Relaxed surfaces of Ir9O (C2/m)

Miller indices refer to the conventional cell with roughly a = 4.7 Å, b = 8.1 Å, c = 15.7 Å, beta = 92.8°. A slab's termination, or an adsorbate's site, needn't be the most stable one. Unless it was free, the lattice is the bulk crystal's, which may come from another functional.

A (001) slab (18 Ir and 2 O atoms), relaxed in r2SCAN:
20
Lattice="4.7731 0 0 2.3965 4.1278 0 0 0 27.3465" pbc="T T F"
O 4.082 1.201 6.868
Ir 2.509 1.21 8.187
Ir 4.863 2.566 8.187
Ir 2.494 3.958 8.162
Ir 0.916 1.201 10.37
Ir 3.279 2.594 10.372
Ir 5.671 3.938 10.37
Ir 1.698 2.575 12.543
Ir 4.09 3.952 12.543
Ir 4.077 1.209 12.612
Ir 2.501 3.946 14.735
Ir 2.488 1.203 14.804
Ir 4.88 2.58 14.804
Ir 0.907 1.217 16.976
Ir 3.299 2.561 16.974
Ir 5.662 3.954 16.976
Ir 4.084 1.197 19.185
Ir 1.715 2.589 19.159
Ir 4.069 3.945 19.159
O 2.496 3.954 20.479

A (001) slab with H added as an adsorbate (1 H, 54 Ir and 6 O atoms), relaxed in r2SCAN with the first 30 atoms held:
61
Lattice="0.0199 8.2557 0 -7.1497 4.1278 0 0 0 27.3465" pbc="T T F"
O -0.691 1.201 5.618
O -3.068 5.329 5.618
O -5.445 9.457 5.618
Ir -2.279 3.958 6.912
Ir -4.641 5.338 6.937
Ir -7.06 6.694 6.937
Ir -2.286 6.694 6.937
Ir -4.655 8.086 6.912
Ir -7.017 9.466 6.937
Ir -2.244 9.466 6.937
Ir -4.663 10.822 6.937
Ir -7.032 12.214 6.912
Ir -1.494 2.594 9.122
Ir -3.875 3.938 9.12
Ir -6.234 5.329 9.12
Ir -1.461 5.329 9.12
Ir -3.87 6.722 9.122
Ir -6.252 8.066 9.12
Ir -1.479 8.066 9.12
Ir -3.837 9.457 9.12
Ir -6.247 10.85 9.122
Ir -3.075 2.575 11.293
Ir -5.456 3.952 11.293
Ir -0.683 3.952 11.293
Ir -5.452 6.703 11.293
Ir -0.679 6.703 11.293
Ir -3.059 8.08 11.293
Ir -0.696 1.209 11.362
Ir -3.073 5.337 11.362
Ir -5.449 9.465 11.362
Ir -2.269 3.946 13.487
Ir -4.658 5.329 13.544
Ir -7.041 6.715 13.544
Ir -4.649 8.068 13.486
Ir -7.023 12.211 13.519
Ir -2.263 6.708 13.553
Ir -7.037 9.461 13.553
Ir -2.267 9.457 13.555
Ir -4.646 10.837 13.557
Ir -1.467 2.562 15.721
Ir -3.881 3.96 15.722
Ir -6.252 5.32 15.696
Ir -1.473 5.334 15.735
Ir -3.845 6.69 15.736
Ir -6.257 8.084 15.736
Ir -3.847 9.465 15.719
Ir -1.504 8.076 15.755
Ir -6.223 10.797 15.755
Ir -5.463 6.672 17.831
Ir -3.048 2.606 17.877
Ir -5.477 3.946 17.917
Ir -0.656 3.936 17.921
Ir -0.668 6.707 17.922
Ir -3.105 8.107 17.908
Ir -5.4 9.44 17.93
Ir -0.685 1.198 17.952
Ir -3.101 5.363 17.95
O -2.269 3.971 19.198
O -7.029 12.207 19.233
O -4.328 8.631 19.601
H -3.907 9.351 20.093

A (001) slab with H added as an adsorbate (1 H, 54 Ir and 6 O atoms), relaxed in r2SCAN with the first 30 atoms held:
61
Lattice="0.0199 8.2557 0 -7.1497 4.1278 0 0 0 27.3465" pbc="T T F"
O -0.691 1.201 5.618
O -3.068 5.329 5.618
O -5.445 9.457 5.618
Ir -2.279 3.958 6.912
Ir -4.641 5.338 6.937
Ir -7.06 6.694 6.937
Ir -2.286 6.694 6.937
Ir -4.655 8.086 6.912
Ir -7.017 9.466 6.937
Ir -2.244 9.466 6.937
Ir -4.663 10.822 6.937
Ir -7.032 12.214 6.912
Ir -1.494 2.594 9.122
Ir -3.875 3.938 9.12
Ir -6.234 5.329 9.12
Ir -1.461 5.329 9.12
Ir -3.87 6.722 9.122
Ir -6.252 8.066 9.12
Ir -1.479 8.066 9.12
Ir -3.837 9.457 9.12
Ir -6.247 10.85 9.122
Ir -3.075 2.575 11.293
Ir -5.456 3.952 11.293
Ir -0.683 3.952 11.293
Ir -5.452 6.703 11.293
Ir -0.679 6.703 11.293
Ir -3.059 8.08 11.293
Ir -0.696 1.209 11.362
Ir -3.073 5.337 11.362
Ir -5.449 9.465 11.362
Ir -2.271 3.943 13.486
Ir -7.039 6.708 13.546
Ir -4.646 8.071 13.486
Ir -7.023 12.197 13.486
Ir -4.662 5.327 13.556
Ir -2.267 6.708 13.556
Ir -7.038 9.456 13.557
Ir -2.267 9.457 13.556
Ir -4.644 10.835 13.558
Ir -1.473 2.561 15.724
Ir -3.883 3.95 15.734
Ir -6.243 5.342 15.728
Ir -1.469 5.341 15.724
Ir -3.851 6.688 15.723
Ir -6.257 8.08 15.727
Ir -1.485 8.082 15.725
Ir -3.847 9.472 15.735
Ir -6.225 10.815 15.733
Ir -0.702 1.193 17.936
Ir -3.02 2.582 17.93
Ir -5.49 3.984 17.93
Ir -0.7 3.952 17.906
Ir -3.055 5.339 17.941
Ir -5.425 6.706 17.905
Ir -0.678 6.718 17.911
Ir -3.073 8.059 17.912
Ir -5.478 9.419 17.969
H -4.644 10.808 18.878
O -2.241 3.984 19.238
O -4.646 8.033 19.24
O -7.072 12.226 19.238

A (001) slab with H added as an adsorbate (1 H, 54 Ir and 6 O atoms), relaxed in r2SCAN with the first 30 atoms held:
61
Lattice="0.0199 8.2557 0 -7.1497 4.1278 0 0 0 27.3465" pbc="T T F"
O -0.691 1.201 5.618
O -3.068 5.329 5.618
O -5.445 9.457 5.618
Ir -2.279 3.958 6.912
Ir -4.641 5.338 6.937
Ir -7.06 6.694 6.937
Ir -2.286 6.694 6.937
Ir -4.655 8.086 6.912
Ir -7.017 9.466 6.937
Ir -2.244 9.466 6.937
Ir -4.663 10.822 6.937
Ir -7.032 12.214 6.912
Ir -1.494 2.594 9.122
Ir -3.875 3.938 9.12
Ir -6.234 5.329 9.12
Ir -1.461 5.329 9.12
Ir -3.87 6.722 9.122
Ir -6.252 8.066 9.12
Ir -1.479 8.066 9.12
Ir -3.837 9.457 9.12
Ir -6.247 10.85 9.122
Ir -3.075 2.575 11.293
Ir -5.456 3.952 11.293
Ir -0.683 3.952 11.293
Ir -5.452 6.703 11.293
Ir -0.679 6.703 11.293
Ir -3.059 8.08 11.293
Ir -0.696 1.209 11.362
Ir -3.073 5.337 11.362
Ir -5.449 9.465 11.362
Ir -2.271 3.944 13.487
Ir -4.64 8.059 13.486
Ir -7.029 9.455 13.546
Ir -4.647 10.826 13.546
Ir -7.024 12.2 13.486
Ir -4.66 5.324 13.558
Ir -7.04 6.709 13.554
Ir -2.264 6.703 13.558
Ir -2.268 9.457 13.554
Ir -1.477 2.565 15.716
Ir -3.87 3.958 15.738
Ir -6.238 5.346 15.728
Ir -1.48 5.335 15.738
Ir -3.844 6.677 15.736
Ir -6.258 8.088 15.725
Ir -1.491 8.079 15.728
Ir -3.852 9.473 15.725
Ir -6.234 10.827 15.723
Ir -0.694 1.206 17.94
Ir -3.057 2.58 17.9
Ir -5.487 3.946 17.9
Ir -0.697 3.939 17.9
Ir -0.658 6.726 17.9
Ir -5.474 6.754 17.906
Ir -3.092 8.125 17.906
Ir -5.462 9.487 17.934
Ir -3.12 5.419 18.085
O -2.25 3.908 19.195
O -4.687 8.141 19.227
O -7.037 12.222 19.232
H -3.431 5.96 19.528

A (001) slab (54 Ir and 6 O atoms), relaxed in r2SCAN with the first 30 atoms held:
60
Lattice="0.0199 8.2557 0 -7.1497 4.1278 0 0 0 27.3465" pbc="T T F"
O -0.691 1.201 5.618
O -3.068 5.329 5.618
O -5.445 9.457 5.618
Ir -2.279 3.958 6.912
Ir -4.641 5.338 6.937
Ir -7.06 6.694 6.937
Ir -2.286 6.694 6.937
Ir -4.655 8.086 6.912
Ir -7.017 9.466 6.937
Ir -2.244 9.466 6.937
Ir -4.663 10.822 6.937
Ir -7.032 12.214 6.912
Ir -1.494 2.594 9.122
Ir -3.875 3.938 9.12
Ir -6.234 5.329 9.12
Ir -1.461 5.329 9.12
Ir -3.87 6.722 9.122
Ir -6.252 8.066 9.12
Ir -1.479 8.066 9.12
Ir -3.837 9.457 9.12
Ir -6.247 10.85 9.122
Ir -3.075 2.575 11.293
Ir -5.456 3.952 11.293
Ir -0.683 3.952 11.293
Ir -5.452 6.703 11.293
Ir -0.679 6.703 11.293
Ir -3.059 8.08 11.293
Ir -0.696 1.209 11.362
Ir -3.073 5.337 11.362
Ir -5.449 9.465 11.362
Ir -2.271 3.942 13.487
Ir -4.648 8.07 13.487
Ir -7.024 12.199 13.487
Ir -4.663 5.328 13.556
Ir -7.042 6.707 13.556
Ir -2.268 6.707 13.556
Ir -7.04 9.456 13.556
Ir -2.267 9.456 13.556
Ir -4.645 10.835 13.556
Ir -1.475 2.559 15.727
Ir -3.882 3.952 15.73
Ir -6.245 5.339 15.731
Ir -1.472 5.339 15.73
Ir -3.852 6.687 15.728
Ir -6.258 8.08 15.73
Ir -1.485 8.079 15.73
Ir -3.848 9.467 15.73
Ir -6.229 10.815 15.727
Ir -0.694 1.199 17.943
Ir -3.06 2.582 17.913
Ir -5.474 3.94 17.912
Ir -0.7 3.939 17.91
Ir -3.072 5.326 17.942
Ir -5.436 6.712 17.91
Ir -0.664 6.709 17.911
Ir -3.076 8.069 17.911
Ir -5.446 9.458 17.943
O -2.278 3.953 19.226
O -4.651 8.088 19.226
O -7.032 12.208 19.226

A (001) slab with CH3 added as an adsorbate (1 C, 3 H, 54 Ir and 6 O atoms), relaxed in r2SCAN with the first 30 atoms held:
64
Lattice="0.0199 8.2557 0 -7.1497 4.1278 0 0 0 27.3465" pbc="T T F"
O -0.691 1.201 5.618
O -3.068 5.329 5.618
O -5.445 9.457 5.618
Ir -2.279 3.958 6.912
Ir -4.641 5.338 6.937
Ir -7.06 6.694 6.937
Ir -2.286 6.694 6.937
Ir -4.655 8.086 6.912
Ir -7.017 9.466 6.937
Ir -2.244 9.466 6.937
Ir -4.663 10.822 6.937
Ir -7.032 12.214 6.912
Ir -1.494 2.594 9.122
Ir -3.875 3.938 9.12
Ir -6.234 5.329 9.12
Ir -1.461 5.329 9.12
Ir -3.87 6.722 9.122
Ir -6.252 8.066 9.12
Ir -1.479 8.066 9.12
Ir -3.837 9.457 9.12
Ir -6.247 10.85 9.122
Ir -3.075 2.575 11.293
Ir -5.456 3.952 11.293
Ir -0.683 3.952 11.293
Ir -5.452 6.703 11.293
Ir -0.679 6.703 11.293
Ir -3.059 8.08 11.293
Ir -0.696 1.209 11.362
Ir -3.073 5.337 11.362
Ir -5.449 9.465 11.362
Ir -2.271 3.944 13.487
Ir -4.646 8.07 13.484
Ir -7.026 12.204 13.504
Ir -4.666 5.324 13.552
Ir -7.041 6.703 13.553
Ir -2.262 6.708 13.552
Ir -7.039 9.461 13.553
Ir -2.262 9.455 13.553
Ir -4.648 10.838 13.553
Ir -1.476 2.564 15.727
Ir -3.877 3.952 15.729
Ir -1.471 5.338 15.729
Ir -3.849 6.685 15.72
Ir -6.26 8.08 15.72
Ir -3.845 9.47 15.72
Ir -6.232 5.355 15.751
Ir -1.503 8.079 15.751
Ir -6.218 10.8 15.751
Ir -3.069 2.57 17.913
Ir -5.47 3.945 17.916
Ir -0.682 3.944 17.913
Ir -3.076 5.342 17.943
Ir -5.449 6.695 17.875
Ir -0.666 6.712 17.917
Ir -3.054 8.074 17.875
Ir -5.45 9.466 17.898
Ir -0.693 1.202 17.95
O -2.276 3.954 19.212
O -7.028 12.209 19.238
O -4.66 8.092 19.39
C -4.676 8.112 20.82
H -4.165 7.22 21.183
H -5.714 8.119 21.155
H -4.162 9.011 21.161

A (001) slab with CH3 added as an adsorbate (1 C, 3 H, 54 Ir and 6 O atoms), relaxed in r2SCAN with the first 30 atoms held:
64
Lattice="0.0199 8.2557 0 -7.1497 4.1278 0 0 0 27.3465" pbc="T T F"
O -0.691 1.201 5.618
O -3.068 5.329 5.618
O -5.445 9.457 5.618
Ir -2.279 3.958 6.912
Ir -4.641 5.338 6.937
Ir -7.06 6.694 6.937
Ir -2.286 6.694 6.937
Ir -4.655 8.086 6.912
Ir -7.017 9.466 6.937
Ir -2.244 9.466 6.937
Ir -4.663 10.822 6.937
Ir -7.032 12.214 6.912
Ir -1.494 2.594 9.122
Ir -3.875 3.938 9.12
Ir -6.234 5.329 9.12
Ir -1.461 5.329 9.12
Ir -3.87 6.722 9.122
Ir -6.252 8.066 9.12
Ir -1.479 8.066 9.12
Ir -3.837 9.457 9.12
Ir -6.247 10.85 9.122
Ir -3.075 2.575 11.293
Ir -5.456 3.952 11.293
Ir -0.683 3.952 11.293
Ir -5.452 6.703 11.293
Ir -0.679 6.703 11.293
Ir -3.059 8.08 11.293
Ir -0.696 1.209 11.362
Ir -3.073 5.337 11.362
Ir -5.449 9.465 11.362
Ir -2.267 3.93 13.491
Ir -4.654 5.317 13.542
Ir -2.265 6.71 13.545
Ir -4.646 8.07 13.524
Ir -7.038 9.464 13.549
Ir -2.263 9.455 13.544
Ir -4.64 10.845 13.539
Ir -7.022 12.204 13.491
Ir -7.039 6.695 13.557
Ir -3.877 3.959 15.729
Ir -1.487 5.335 15.677
Ir -3.852 6.684 15.721
Ir -6.266 8.082 15.72
Ir -3.852 9.452 15.684
Ir -1.459 2.552 15.756
Ir -6.257 5.333 15.757
Ir -1.449 8.088 15.775
Ir -6.253 10.844 15.751
Ir -3.121 2.595 17.842
Ir -5.384 3.989 17.927
Ir -0.731 3.994 17.886
Ir -3.091 5.3 17.944
Ir -0.744 6.619 17.916
Ir -5.441 6.751 17.909
Ir -3.12 8.101 17.881
Ir -5.424 9.462 17.923
Ir -0.781 1.354 18.119
O -6.981 12.179 19.093
O -4.658 8.105 19.248
O -1.563 5.255 19.289
C -1.246 1.79 20.138
H -2.044 2.525 20.267
H -0.335 2.175 20.594
H -1.516 9.099 20.587
